Relaxed structures: amorphous SiO2/HfO2 with an oxide layer of 50% Gd and 50% Sr

Each slab has the added oxide between SiO2 below and HfO2 above. Learned potentials melted, quenched and relaxed it. DFT then relaxed only its middle, for up to 12 steps.

A slab (Gd4Hf24O106Si24Sr4), relaxed in r2SCAN:
162
Lattice="10.5 0 0 0 10.5 0 0 0 29" pbc="T T F"
O 3.771 7.743 5.135
O 9.585 5.311 5.239
O 9.933 0.17 5.413
O 9.465 2.635 5.362
O 1.26 6.575 5.412
O 5.697 9.625 5.416
O 1.648 9.165 5.513
O 7.476 1.032 5.776
Si 2.315 7.725 5.832
O 9.752 8.157 5.792
O 6.062 6.858 5.907
Si 5.131 8.196 5.922
Si 10.224 6.617 5.977
Si 9.016 1.282 6.13
O 4.958 1.707 6.113
Si 0.182 9.459 6.129
Si 6.038 0.501 6.239
Si 9.757 3.975 6.167
O 5.662 4.224 6.481
O 0.708 3.971 6.884
Si 4.71 3.021 7.051
O 3.136 3.356 7.079
Si 5.891 5.716 7.081
O 8.655 4.036 7.356
O 2.402 7.455 7.442
O 9.818 6.382 7.548
O 4.741 8.423 7.493
O 0.458 9.829 7.705
O 6.136 0.165 7.799
O 9.345 1.273 7.75
Si 1.774 3.389 7.949
O 4.539 5.926 7.972
O 7.151 5.95 8.07
Si 8.667 5.42 8.19
Si 3.788 7.325 8.249
O 1.317 1.88 8.38
Si 0.189 0.711 8.539
O 5.104 2.772 8.595
O 2.088 4.191 9.319
Si 6.452 10.3 9.383
O 8.923 5.345 9.734
O 3.497 7.718 9.761
O 8.013 10.076 9.785
O 5.672 9.023 10.027
O 10.377 0.469 10.107
Si 5.36 2.518 10.155
O 6.028 1.058 10.298
O 3.896 2.317 10.824
Si 1.538 4.461 10.803
O 0.986 6.018 10.831
Si 4.37 8.517 10.893
Si 8.979 0.228 10.959
Si 9.93 5.437 10.972
O 6.223 3.509 11.075
O 0.012 3.858 11.06
O 3.576 9.8 11.508
O 8.469 1.555 11.729
Sr 6.514 5.804 11.954
O 2.406 3.915 12.053
O 9.062 6.077 12.094
O 4.632 7.455 12.052
O 9.207 9.645 12.197
Si 3.459 2.66 12.341
O 2.688 1.329 12.924
Si 3.423 10.341 13.049
Gd 6.771 2.277 13.065
Sr 10.221 2.907 13.264
O 4.614 3.132 13.336
O 4.941 0.12 13.649
O 8.006 3.915 13.823
Si 9.05 10.124 13.795
O 7.42 6.931 13.899
Gd 2.982 7.018 13.918
O 2.617 9.258 13.941
O 1.066 5.75 13.958
Gd 9.606 6.925 14.036
O 7.42 10.473 14.002
O 9.98 0.862 14.185
O 4.946 6.101 14.293
O 9.585 8.935 14.762
Si 6.003 10.132 14.839
Si 6.176 6.973 14.912
O 5.757 8.55 15.154
Sr 4.428 4.174 15.693
Hf 8.066 4.378 15.84
Sr 1.101 10.254 15.759
O 6.5 3.119 15.939
O 9.743 3.217 15.93
Gd 0.934 4.829 16.009
O 2.672 6.419 16.008
O 5.932 0.537 16.121
O 9.525 5.969 16.068
O 2.635 1.524 16.237
O 6.608 6.176 16.272
Hf 6.292 1.887 17.64
O 1.042 8.4 17.702
O 4.4 3.123 17.809
O 1.214 3.268 17.827
O 8.162 3.864 17.821
O 4.36 8.327 17.785
O 8.082 1.175 17.906
Hf 9.696 2.248 17.923
O 4.478 5.752 17.853
O 0.98 5.854 17.943
Hf 2.789 6.97 18.028
O 0.37 0.615 18.141
Hf 2.858 1.811 18.12
Hf 6.008 7.038 18.257
Hf 9.878 7.048 18.326
O 7.971 6.648 18.377
O 4.928 0.742 18.564
O 2.648 0.239 19.375
Hf 4.5 4.362 19.424
Hf 0.994 9.605 19.366
Hf 4.396 9.559 19.419
Hf 1.089 4.439 19.497
Hf 7.912 4.764 19.563
O 2.774 5.591 19.599
O 6.307 3.136 19.707
O 9.822 5.587 19.71
O 6.105 5.664 19.72
O 9.814 3.019 19.782
O 2.674 8.27 19.802
O 9.927 8.341 19.806
O 6.02 8.365 19.78
O 2.76 3.067 19.892
O 0.982 4.223 21.51
O 4.488 4.222 21.504
O 7.986 4.223 21.507
O 0.987 9.473 21.52
O 4.489 9.474 21.52
O 7.991 9.477 21.522
O 0.987 1.696 21.708
O 4.487 1.694 21.707
O 7.987 1.695 21.715
O 0.988 6.948 21.708
O 4.488 6.948 21.703
O 7.987 6.95 21.709
Hf 2.737 2.812 21.99
Hf 6.237 2.81 21.992
Hf 9.736 2.813 21.996
Hf 2.739 8.065 22.001
Hf 6.238 8.066 22
Hf 9.738 8.066 22.002
Hf 0.987 0.23 23.103
Hf 4.486 0.229 23.104
Hf 7.987 0.227 23.107
Hf 0.987 5.476 23.094
Hf 4.487 5.475 23.089
Hf 7.985 5.475 23.092
O 2.737 1.379 23.525
O 6.234 1.376 23.528
O 9.738 1.378 23.529
O 2.738 4.183 23.46
O 6.236 4.181 23.461
O 9.733 4.183 23.467
O 2.739 6.623 23.522
O 6.235 6.622 23.521
O 9.737 6.623 23.522
O 2.737 9.435 23.474
O 6.238 9.433 23.476
O 9.74 9.435 23.477

A slab (Gd4Hf24O106Si24Sr4), relaxed in r2SCAN:
162
Lattice="10.5 0 0 0 10.5 0 0 0 29" pbc="T T F"
O 0.125 0.099 5.052
O 0.422 7.996 5.109
O 2.744 9.601 5.258
O 8.546 9.056 5.355
O 8.246 1.367 5.476
Si 1.164 9.407 5.517
O 8.871 6.288 5.619
O 7.656 3.997 5.66
Si 9.131 0.048 5.758
Si 9.46 7.758 5.839
O 4.395 0.877 6.208
O 6.388 6.367 6.196
O 4.925 8.612 6.273
Si 7.702 5.45 6.395
Si 3.871 9.848 6.443
Si 7.792 2.586 6.466
O 3.899 6.18 6.916
O 3.931 3.467 7.02
Si 5.206 7.167 6.956
O 6.352 2.299 7.119
O 1.158 9.436 7.129
Si 4.771 2.083 7.252
O 9.299 10.493 7.388
O 9.624 7.905 7.475
O 8.867 2.793 7.677
Si 3.706 4.853 7.851
Si 10.282 9.322 7.935
O 7.91 5.144 8
O 3.472 9.816 8.031
O 5.641 7.363 8.521
O 2.251 5.004 8.55
O 4.45 1.598 8.765
Si 8.786 3.986 8.788
O 10.265 4.46 9.116
O 4.74 5.032 9.154
Si 3.974 0.13 9.318
O 10.497 9.344 9.531
Si 1.063 5.285 9.6
O 0.752 6.867 9.573
Si 4.986 6.586 9.784
O 5.281 9.984 10.032
O 7.927 3.578 10.106
O 3.665 7.435 10.172
O 2.79 0.347 10.383
Si 0.397 8.123 10.525
O 3.195 2.892 10.87
Gd 5.277 3.372 11.043
O 1.342 4.88 11.141
O 5.675 6.223 11.222
O 9.648 7.808 11.513
O 1.682 8.478 11.463
Si 3.042 1.481 11.586
Si 3.218 8.044 11.638
Si 8.403 3.324 11.707
Si 5.412 10.192 11.675
O 4.764 1.214 11.903
O 9.092 1.915 11.859
O 9.377 4.595 12.096
O 4.207 9.192 12.213
O 6.863 10.025 12.237
O 7.049 3.58 12.541
Si 0.424 4.888 12.472
O 4.427 4.449 12.698
Si 4.869 5.987 12.708
O 3.462 6.839 12.697
O 2.245 1.267 12.914
Gd 8.793 0.174 13.143
Si 9.859 7.515 13.136
O 0.553 6.348 13.169
O 0.893 3.75 13.545
O 10.211 8.96 13.773
O 5.69 6.286 14.027
O 8.675 6.906 14.004
Gd 7.57 5.054 14.556
O 9.945 1.469 14.66
Sr 3.072 4.194 14.727
Si 0.099 2.938 14.765
Sr 2.784 0.227 14.929
O 7.592 0.372 15.023
O 9.357 3.838 15.251
O 4.977 9.748 15.299
O 1.256 2.786 15.902
Si 6.355 10.268 15.905
O 6.694 3.374 15.973
O 3.751 2.319 16.18
Sr 5.082 7.351 16.163
Sr 9.763 8.348 16.16
O 7.287 6.133 16.449
Gd 8.422 2.009 16.481
O 2.953 5.798 16.532
O 1.335 9.712 16.608
O 7.008 8.993 16.724
O 6.205 0.963 17.037
Hf 5.347 2.771 17.238
Hf 2.085 2.471 17.708
O 8.649 0.267 18.169
O 3.598 3.78 18.243
O 8.856 4.154 18.186
O 0.992 7.434 18.167
O 3.557 7.891 18.224
O 3.137 0.643 18.308
Hf 7.604 5.734 18.296
Hf 2.281 5.858 18.34
O 8.823 7.603 18.349
Hf 2.027 9.306 18.332
O 1.131 4.144 18.413
O 5.999 4.572 18.576
O 0.604 1.592 18.727
Hf 7.452 9.134 18.694
O 6.335 7.287 19.017
O 5.586 2.186 19.277
O 5.738 9.673 19.608
O 0.568 9.429 19.729
Hf 9.789 0.618 19.797
Hf 10.019 4.182 19.779
Hf 4.389 0.69 19.872
Hf 4.653 3.958 19.909
Hf 10.175 7.52 19.864
Hf 4.655 7.841 19.871
O 0.758 5.875 20.124
O 3.692 5.893 20.1
O 8.698 5.813 20.279
O 3.344 2.407 20.44
O 9.001 2.414 20.387
O 8.594 9.343 20.388
O 3.316 9.385 20.366
O 4.612 0.634 21.981
O 9.865 0.635 21.993
O 4.613 4.141 21.986
O 9.864 4.138 21.994
O 4.612 7.634 21.983
O 9.865 7.632 21.993
O 2.086 0.634 22.179
O 7.337 0.635 22.183
O 2.083 4.138 22.173
O 7.338 4.136 22.183
O 2.082 7.631 22.179
O 7.337 7.635 22.185
Hf 3.202 2.387 22.461
Hf 8.455 2.385 22.473
Hf 3.203 5.885 22.465
Hf 8.455 5.887 22.477
Hf 3.2 9.383 22.463
Hf 8.453 9.385 22.475
Hf 0.62 0.633 23.574
Hf 5.863 0.634 23.567
Hf 0.621 4.134 23.574
Hf 5.867 4.135 23.57
Hf 0.618 7.632 23.577
Hf 5.862 7.635 23.571
O 4.57 2.386 23.935
O 9.824 2.385 23.948
O 4.569 5.894 23.944
O 4.569 9.386 23.936
O 9.826 9.386 23.946
O 1.767 2.387 23.99
O 7.011 2.385 23.994
O 1.767 5.88 23.997
O 7.01 5.883 23.999
O 9.822 5.891 23.953
O 1.768 9.382 23.996
O 7.011 9.385 23.999

A slab (Gd4Hf24O106Si24Sr4), relaxed in r2SCAN:
162
Lattice="10.5 0 0 0 10.5 0 0 0 29" pbc="T T F"
O 7.008 1.477 5.232
O 7.602 4.289 5.265
O 7.91 9.407 5.318
O 3.692 1.853 5.433
O 3.615 4.779 5.533
O 8.846 6.849 5.491
O 2.352 7.379 5.608
O 5.194 10.15 5.636
O 0.074 8.82 5.841
O 2.514 9.981 5.935
Si 6.789 10.482 5.877
Si 7.038 2.917 6.002
Si 9.007 8.393 6.044
Si 7.943 5.652 6.138
Si 3.836 0.393 6.186
Si 3.943 3.288 6.187
Si 1.629 8.667 6.329
Si 2.973 6.073 6.355
O 6.534 6.389 6.45
O 5.534 3.272 6.543
O 1.665 5.462 7.107
O 8.116 2.613 7.168
O 2.869 3.189 7.417
O 4.109 6.675 7.362
O 8.678 5.124 7.502
O 6.96 10.434 7.498
O 8.649 8.45 7.642
O 0.127 3.354 7.721
O 3.984 0.674 7.792
Si 5.672 6.67 7.781
Si 1.584 4.051 7.885
Si 9.042 3.619 8.016
O 1.655 8.47 7.955
Si 7.398 9.168 8.418
O 6.181 8.06 8.477
O 5.913 5.393 8.749
Si 3.723 0.683 9.394
O 1.808 4.271 9.495
Si 1.699 8.846 9.502
O 8.833 3.324 9.595
O 2.905 9.86 9.681
O 7.844 9.653 9.847
O 2.877 1.94 9.906
O 0.337 9.548 9.995
Si 5.365 5.261 10.278
O 4.992 0.509 10.432
O 4.313 4.008 10.409
Si 2.757 3.437 10.529
O 2.121 7.607 10.46
O 4.573 6.647 10.694
O 10.363 1.518 10.943
Si 9.056 2.482 10.95
O 7.758 1.458 11.178
O 6.524 5.027 11.313
Si 7.84 10.306 11.307
Si 3.395 7.473 11.448
Si 0.173 10.427 11.362
O 4.096 8.888 11.948
Si 5.001 10.247 11.915
O 9.235 9.957 12.024
O 2.306 3.484 12.059
O 6.557 9.741 12.088
O 9.052 3.468 12.211
Sr 5.892 2.94 12.323
O 1.373 10.323 12.373
O 2.992 6.808 12.848
O 4.689 0.779 13.094
Sr 6.044 6.544 13.161
Si 8.872 3.986 13.771
O 4.788 4.461 13.81
Gd 2.639 4.812 13.864
O 9.833 5.346 13.873
Sr 0.926 1.679 13.98
O 7.351 4.436 14.051
O 7.987 7.365 14.233
Sr 2.415 8.957 14.18
O 9.408 2.817 14.718
Si 9.318 6.612 14.755
O 0.03 7.703 14.91
O 5.887 9.066 15.083
O 0.599 10.181 15.201
Gd 5.293 0.726 15.425
O 1.619 3.488 15.361
Hf 5.729 4.098 15.595
O 6.807 2.436 15.725
O 4.184 2.728 15.765
O 3.292 5.471 15.918
Si 10.241 9.051 15.881
O 5.911 6.171 16.011
O 3.41 10.152 15.994
Hf 7.014 7.9 16.059
O 8.635 9.418 16.103
O 8.829 6.204 16.247
Gd 8.815 2.588 16.91
Hf 2.804 3.637 16.873
O 0.052 8.589 17.428
Hf 4.14 6.336 17.511
O 4.89 4.349 17.65
O 5.178 0.594 17.689
O 10.218 0.871 17.689
O 2.835 7.803 17.731
O 5.421 8.073 17.689
O 10.173 4.346 17.781
Hf 3.805 9.601 17.818
O 7.555 4.187 17.981
O 7.967 7.838 18.045
O 7.745 1.064 18.16
Hf 8.789 5.809 18.217
Hf 8.857 9.839 18.236
O 2.42 5.214 18.382
O 1.957 2.612 18.464
O 2.238 10.098 18.94
Hf 0.878 1.036 19.233
Gd 1.243 8.041 19.23
Hf 0.905 4.304 19.303
Hf 6.046 4.457 19.298
Hf 6.174 0.77 19.353
Hf 6.425 7.896 19.489
O 7.321 6.057 19.643
O 4.846 6.201 19.602
O 10.298 6.135 19.655
O 7.386 9.635 19.66
O 5.442 2.624 19.816
O 4.887 9.581 19.775
O 10.197 9.733 19.77
O 10.283 2.659 19.854
O 3.171 0.909 21.372
O 8.42 0.892 21.372
O 3.171 4.403 21.366
O 8.421 4.393 21.366
O 3.17 7.911 21.369
O 8.421 7.896 21.37
O 0.45 0.902 21.568
O 5.7 0.9 21.565
O 0.45 4.4 21.568
O 5.7 4.4 21.562
O 0.448 7.905 21.569
O 5.7 7.903 21.564
Hf 4.588 6.152 21.847
Hf 9.836 2.65 21.853
Hf 4.585 2.651 21.851
Hf 9.838 6.149 21.853
Hf 4.583 9.652 21.855
Hf 9.834 9.652 21.856
Hf 1.921 0.905 22.959
Hf 7.169 0.895 22.956
Hf 1.925 4.403 22.954
Hf 7.173 4.395 22.952
Hf 1.922 7.906 22.956
Hf 7.171 7.896 22.955
O 8.465 2.644 23.325
O 3.218 2.658 23.328
O 8.47 6.14 23.325
O 3.221 6.155 23.32
O 8.465 9.641 23.33
O 3.216 9.657 23.329
O 6.024 2.648 23.379
O 0.775 2.655 23.384
O 6.027 6.149 23.376
O 0.78 6.154 23.379
O 6.023 9.648 23.383
O 0.773 9.657 23.385

A slab (Gd4Hf24O106Si24Sr4), relaxed in r2SCAN:
162
Lattice="10.5 0 0 0 10.5 0 0 0 29" pbc="T T F"
O 0.666 5.363 5.037
O 9.705 2.914 5.119
O 2.442 7.147 5.407
O 10.183 0.298 5.546
O 4.953 0.424 5.478
O 7.594 1.298 5.557
O 0.193 8.203 5.644
O 2.316 9.972 5.644
Si 9.18 1.547 5.896
Si 10.303 4.247 5.853
O 4.221 5.457 5.886
Si 0.956 6.766 5.861
O 5.508 2.968 6.013
O 4.506 8.368 6.106
Si 0.749 9.684 6.109
Si 6.073 1.426 6.16
O 6.653 5.391 6.151
Si 3.874 9.891 6.181
O 9.153 5.271 6.312
Si 3.725 6.947 6.343
Si 5.353 4.503 6.53
O 0.578 3.699 7.174
Si 7.882 5.614 7.156
O 9.308 1.839 7.494
O 0.909 6.389 7.46
O 6.154 0.969 7.726
O 0.769 9.697 7.743
O 3.804 10.355 7.745
O 7.91 7.113 7.807
O 3.369 6.848 7.939
O 5.13 4.514 8.151
Si 10.492 2.656 8.27
O 7.689 4.542 8.377
O 1.204 1.643 8.648
Si 2.011 6.292 8.646
Si 4.909 0.551 8.695
Si 0.811 0.115 9.068
Si 6.284 4.703 9.271
O 4.289 1.866 9.386
O 9.971 3.548 9.487
O 2.237 4.956 9.504
Si 7.948 7.061 9.459
O 9.86 0.256 9.748
O 5.43 9.982 9.775
O 6.548 6.204 9.902
O 1.619 7.354 9.855
O 7.685 8.563 9.88
O 9.235 6.191 10.026
O 1.807 9.939 10.155
O 5.614 3.897 10.518
Si 9.612 4.66 10.623
Si 4.446 2.693 10.757
Si 6.637 9.502 10.767
Si 2.025 8.509 10.873
O 7.527 0.392 10.995
Si 2.194 4.694 11.146
Si 9.16 0.169 11.207
O 2.971 3.23 11.216
O 8.364 4.172 11.462
O 0.559 4.649 11.509
O 3.552 8.451 11.528
O 9.389 9.236 11.848
O 5.155 1.886 11.924
Sr 5.257 6.591 12.044
O 6.198 8.685 12.033
O 9.521 1.389 12.198
O 2.978 5.624 12.177
Gd 7.425 2.424 12.487
O 1.436 8.538 12.467
Si 2.995 9.039 13.007
O 3.005 0.099 13.168
Sr 0.247 2.776 13.697
Gd 9.989 8.92 13.819
O 6.592 0.677 13.94
Gd 4.409 1.606 13.974
O 8.477 3.188 14.254
O 5.456 3.689 14.253
O 3.464 8.234 14.353
O 2.684 2.832 14.845
O 8.828 7.589 14.948
Sr 3.528 5.088 15.065
O 8.906 0.023 15.212
Si 7.283 0.245 15.319
O 1.054 9.559 15.464
Gd 7.096 3.807 15.67
O 0.377 1.784 15.931
O 3.679 0.372 15.958
Hf 2.881 9.009 16.153
O 6.636 9.472 16.179
O 6.731 1.475 16.336
O 6.882 6.076 16.413
O 2.262 7.043 16.572
Hf 10.387 0.068 16.749
Hf 2.218 2.254 16.683
Hf 8.069 7.704 16.706
O 2.028 4.098 17.238
O 4.668 4.823 17.334
Hf 5.264 0.459 17.355
O 10.005 7.078 17.425
Si 1.073 7.33 17.686
O 8.804 9.526 17.719
O 4.024 2.047 17.806
O 4.333 9.128 17.814
O 7.686 3.995 17.949
O 1.324 8.972 17.94
O 1.207 0.931 18.095
Hf 6.331 5.485 18.304
Hf 3.059 5.15 18.564
O 7.477 7.083 18.707
O 1.535 6.453 18.973
O 5.981 0.988 19.141
O 8.845 1.282 19.205
O 4.636 6.454 19.235
Hf 8.198 10.01 19.529
Hf 8.162 3.062 19.647
Hf 4.682 8.32 19.694
Hf 1.479 10.306 19.721
Hf 4.439 2.23 19.814
O 3.233 3.906 20.044
Sr 9.658 6.535 19.967
O 6.291 3.843 20.132
O 2.963 1.029 20.153
O 9.665 4.111 20.206
O 2.887 8.973 20.217
O 6.42 9.168 20.208
O 10.007 9.421 20.196
O 1.152 2.57 21.85
O 4.655 2.567 21.845
O 8.153 2.571 21.845
O 1.16 7.821 21.832
O 4.655 7.819 21.843
O 8.154 7.821 21.836
O 1.16 5.095 22.034
O 4.657 5.095 22.035
O 8.158 5.099 22.033
O 4.659 10.346 22.041
O 8.156 10.349 22.036
O 1.158 10.35 22.029
Hf 2.908 3.98 22.329
Hf 6.407 3.981 22.324
Hf 9.906 3.983 22.329
Hf 2.907 9.232 22.321
Hf 6.408 9.233 22.326
Hf 9.907 9.236 22.315
Hf 1.156 1.315 23.43
Hf 4.658 1.318 23.43
Hf 8.157 1.32 23.429
Hf 1.16 6.572 23.418
Hf 4.659 6.566 23.425
Hf 8.158 6.571 23.421
O 2.903 0.17 23.849
O 9.909 0.172 23.846
O 2.907 2.612 23.805
O 6.405 2.612 23.799
O 9.9 2.616 23.806
O 6.408 5.42 23.849
O 9.909 5.426 23.848
O 2.902 7.864 23.796
O 6.411 7.861 23.798
O 9.909 7.867 23.785
O 6.41 0.17 23.857
O 2.91 5.422 23.85

A slab (Gd4Hf24O106Si24Sr4), relaxed in r2SCAN:
162
Lattice="10.5 0 0 0 10.5 0 0 0 30" pbc="T T F"
O 9.567 7.525 5.501
O 6.724 8.22 5.48
O 1.742 6.793 5.957
O 4.538 7.1 6.001
Si 8.147 7.855 6.269
Si 5.357 8.448 6.418
Si 0.199 6.823 6.479
O 7.968 3.675 6.65
O 10.166 5.298 6.729
Si 3.17 6.574 6.729
O 4.016 9.436 6.76
O 6.979 1.038 6.942
O 5.403 3.307 6.93
O 3.407 5.007 6.981
O 7.877 6.436 7.114
O 8.493 9.266 7.051
Si 6.842 2.643 7.278
Si 8.683 5.002 7.335
O 6.141 8.973 7.775
Si 7.304 10.127 7.763
Si 4.506 4.257 7.896
O 0.11 7.643 7.881
O 3.148 7.397 8.134
Si 3.329 9.028 8.209
O 1.824 9.548 8.458
O 5.345 5.358 8.81
O 6.963 2.756 8.887
O 3.683 3.305 8.908
O 8.854 4.557 8.909
Si 0.592 8.653 9.045
O 7.638 0.006 9.289
O 9.391 1.949 9.535
O 4.172 9.455 9.524
O 10.077 9.801 9.528
Si 8.307 3.222 9.691
Si 8.995 0.387 10.031
O 1.224 7.938 10.34
Si 5.235 5.649 10.434
Si 3.192 3.409 10.496
O 4.497 7.083 10.547
O 1.717 4.138 10.681
Si 5 8.607 10.663
O 6.612 8.691 10.714
O 9.298 7.792 10.995
O 4.279 4.538 11.114
O 3.238 2.025 11.232
O 7.869 3.413 11.225
Sr 2.141 0.003 11.358
O 6.531 5.859 11.408
Si 8.049 8.698 11.534
O 8.583 10.296 11.537
Si 0.307 7.623 11.697
O 4.269 9.189 11.956
Si 0.993 4.497 12.127
O 0.578 6.089 12.09
O 10.126 3.629 12.32
Si 8.555 3.632 12.716
O 0.736 8.755 12.736
Si 7.075 6.339 12.904
O 7.711 7.859 12.863
O 1.956 4.206 13.345
O 8.196 5.171 13.296
O 2.995 0.046 13.63
Sr 3.72 5.764 13.581
Si 4.085 9.383 13.575
O 8.091 2.549 13.793
O 6.036 6.469 14.085
O 5.568 9.6 14.149
O 3.453 8.1 14.325
Gd 6.772 0.867 14.605
Sr 2.815 2.318 14.638
O 4.777 3.884 14.625
Gd 1.31 9.319 14.961
O 8.432 10.092 15.019
O 9.801 7.561 15.104
O 0.975 0.835 15.173
O 4.89 1.374 15.706
Si 8.884 8.724 15.802
Gd 8.56 5.704 15.881
Gd 5.336 7.882 15.903
Si 4.911 4.488 16.1
O 4.287 6 16.117
O 7.588 7.814 16.285
Sr 9.763 1.604 16.409
O 9.941 4.267 16.652
O 6.5 4.536 16.673
O 3.54 9.668 16.675
Si 4.747 0.279 16.836
O 10.022 9.403 16.818
O 6.223 10.063 16.896
O 3.953 3.609 17.132
O 4.503 0.693 18.402
O 8.427 5.698 18.398
O 8.472 0.381 18.55
O 1.363 3.037 18.455
O 8.432 3.105 18.518
O 1.427 5.572 18.51
O 1.449 8.295 18.506
O 4.986 8.357 18.502
O 1.395 0.297 18.599
Hf 3.022 4.324 18.744
Hf 10.209 4.266 18.665
Hf 6.826 4.42 18.727
O 8.472 8.376 18.706
O 4.94 5.35 18.804
Hf 3.064 9.45 18.823
Hf 6.826 9.434 18.85
Hf 10.229 9.457 18.878
O 6.398 2.764 19.862
Hf 1.375 1.679 20.031
Hf 8.409 1.701 20.017
O 3.263 2.795 20.083
Hf 1.437 6.877 20.061
Hf 4.927 6.902 20.075
Hf 8.48 6.897 20.102
Hf 4.837 1.588 20.169
O 10.155 2.765 20.225
O 3.199 8.002 20.262
O 6.668 7.975 20.321
O 6.582 0.236 20.438
O 10.242 8.014 20.353
O 3.18 0.204 20.53
O 10.149 0.275 20.524
O 3.092 5.498 20.531
O 6.836 5.462 20.512
O 10.141 5.487 20.457
O 1.41 1.384 22.177
O 4.921 1.386 22.175
O 8.415 1.391 22.175
O 1.418 6.634 22.17
O 4.913 6.636 22.172
O 8.414 6.639 22.169
O 1.415 4.104 22.366
O 4.914 4.107 22.362
O 8.415 4.112 22.37
O 1.413 9.357 22.367
O 4.914 9.358 22.371
O 8.413 9.362 22.366
Hf 3.165 5.223 22.653
Hf 6.663 5.225 22.652
Hf 10.166 5.223 22.652
Hf 3.163 10.471 22.658
Hf 6.664 10.477 22.66
Hf 10.163 10.477 22.659
Hf 1.414 2.638 23.76
Hf 4.915 2.639 23.757
Hf 8.414 2.639 23.761
Hf 1.413 7.884 23.756
Hf 4.913 7.886 23.759
Hf 8.413 7.889 23.754
O 3.166 1.342 24.127
O 6.668 1.344 24.135
O 10.161 1.343 24.136
O 3.164 6.59 24.128
O 6.663 6.593 24.127
O 10.166 6.593 24.124
O 3.165 3.784 24.183
O 6.662 3.787 24.181
O 10.165 3.786 24.184
O 3.161 9.033 24.186
O 6.664 9.035 24.184
O 10.162 9.034 24.183

A slab (Gd4Hf24O106Si24Sr4), relaxed in r2SCAN:
162
Lattice="10.5 0 0 0 10.5 0 0 0 29" pbc="T T F"
O 8.241 4.316 5.135
O 5.349 4.508 5.268
O 0.232 5.026 5.254
O 10.277 2.437 5.657
O 2.716 5.594 5.668
O 0.695 7.567 5.725
Si 9.689 3.949 5.841
Si 6.854 4.629 5.95
O 0.072 10.287 5.903
O 8.18 1.117 6.097
Si 1.188 6.043 6.072
O 2.595 9.152 6.084
Si 3.985 4.705 6.193
O 5.634 1.477 6.317
O 3.477 3.138 6.432
Si 0.996 9.025 6.391
Si 9.772 1.103 6.455
O 6.851 6.189 6.46
O 5.046 8.304 6.896
Si 7.044 1.832 7.012
Si 4.295 1.884 7.129
O 6.988 3.467 7.101
Si 3.743 9.258 7.233
O 3.729 0.395 7.446
O 4.532 5.652 7.444
Si 5.669 6.847 7.399
O 9.613 4.097 7.468
O 0.929 5.877 7.683
O 0.747 9.041 8.002
O 9.845 1.242 8.106
O 7.288 1.22 8.508
O 4.702 2.615 8.513
Si 10.188 5.199 8.506
O 3.22 8.6 8.626
O 8.946 6.193 8.791
O 6.398 7.083 8.824
Si 8.764 1.45 9.259
Si 1.712 8.815 9.278
Si 7.803 6.927 9.669
O 0.253 4.59 9.898
Si 4.639 2.795 10.117
O 8.844 2.859 10.064
O 1.319 7.542 10.198
O 8.212 8.319 10.22
O 1.497 10.084 10.249
O 9.301 0.376 10.381
O 0.802 2.038 10.459
O 6.025 3.562 10.454
Si 10.298 3.288 10.748
O 3.451 3.746 10.735
O 4.53 1.354 10.893
O 7.463 5.841 10.855
Si 0.399 0.535 10.964
Si 6.421 4.804 11.424
Sr 7.212 9.934 11.385
Si 1.211 7.106 11.736
O 4.999 5.589 11.771
O 2.133 5.736 11.843
Si 3.535 4.878 11.908
O 10.284 3.455 12.349
O 10.196 6.92 12.336
O 0.284 0.381 12.543
Si 4.4 1.008 12.515
O 7.126 4.09 12.71
O 1.894 8.162 12.803
O 5.206 10.167 12.817
O 5.273 2.324 13.168
O 7.72 1.42 13.276
O 8.095 8.725 13.264
O 3.085 1.297 13.355
O 3.466 4.34 13.439
Si 6.813 2.723 13.535
Si 9.167 7.57 13.536
Gd 9.777 1.716 13.915
Gd 1.108 4.325 13.957
Si 1.39 7.865 14.332
O 8.536 6.373 14.381
O 1.624 6.288 14.614
O 10.331 8.266 14.552
Sr 6.401 9.654 14.806
Hf 4.097 2.974 14.908
O 6.752 3.142 15.073
O 9.932 3.701 15.184
O 2.217 2.924 15.289
Sr 2.274 0.374 15.425
O 2.236 8.502 15.531
Gd 8.109 4.798 15.736
O 10.376 0.789 15.814
O 4.656 1.194 15.906
Gd 3.515 6.434 15.885
O 4.629 4.543 16.069
O 5.132 8.027 16.14
Sr 10.477 8.118 17.208
O 6.79 5.548 17.459
O 1.645 5.723 17.453
O 9.306 5.976 17.617
O 8.775 9.923 17.585
Hf 9.968 1.123 17.663
O 8.949 3.012 17.695
O 3.716 2.893 17.837
O 3.588 9.836 17.767
Hf 4.755 1.119 17.877
O 4.171 6.383 18.033
Hf 0.093 4.478 18.104
Hf 5.214 4.463 18.118
Hf 5.046 8.339 18.067
O 0.919 2.58 18.226
O 6.192 2.518 18.274
O 6.096 10.184 18.415
O 0.899 10.468 18.421
O 6.721 7.838 19.008
Hf 7.883 6.181 19.132
O 1.429 7.916 19.149
Hf 2.521 6.279 19.278
Hf 7.878 9.584 19.285
Hf 2.505 2.942 19.384
Hf 7.807 2.961 19.358
Hf 2.381 9.65 19.37
O 3.543 1.083 19.739
O 8.765 1.073 19.686
O 1.314 4.644 19.698
O 6.612 4.613 19.695
O 3.86 4.522 19.785
O 9.184 4.525 19.769
O 9.063 8.001 19.769
O 3.87 8.13 19.822
O 2.634 2.805 21.435
O 7.883 2.799 21.436
O 2.632 6.3 21.435
O 7.882 6.303 21.435
O 2.631 9.799 21.434
O 7.881 9.801 21.436
O 5.161 2.8 21.633
O 10.413 2.8 21.631
O 5.161 6.302 21.63
O 10.411 6.296 21.632
O 5.162 9.801 21.632
O 10.409 9.799 21.632
Hf 4.05 1.05 21.916
Hf 9.298 1.05 21.918
Hf 9.298 4.548 21.919
Hf 4.047 4.551 21.918
Hf 9.297 8.047 21.918
Hf 4.047 8.051 21.917
Hf 1.385 2.799 23.022
Hf 6.635 2.8 23.022
Hf 1.385 6.297 23.022
Hf 6.633 6.301 23.021
Hf 1.384 9.798 23.019
Hf 6.635 9.8 23.023
O 0.24 1.05 23.445
O 5.489 1.05 23.447
O 2.681 1.052 23.387
O 7.932 1.053 23.393
O 0.238 4.548 23.448
O 2.681 4.553 23.394
O 5.488 4.552 23.445
O 7.929 4.551 23.39
O 0.24 8.048 23.442
O 2.682 8.05 23.392
O 5.49 8.053 23.445
O 7.933 8.05 23.394
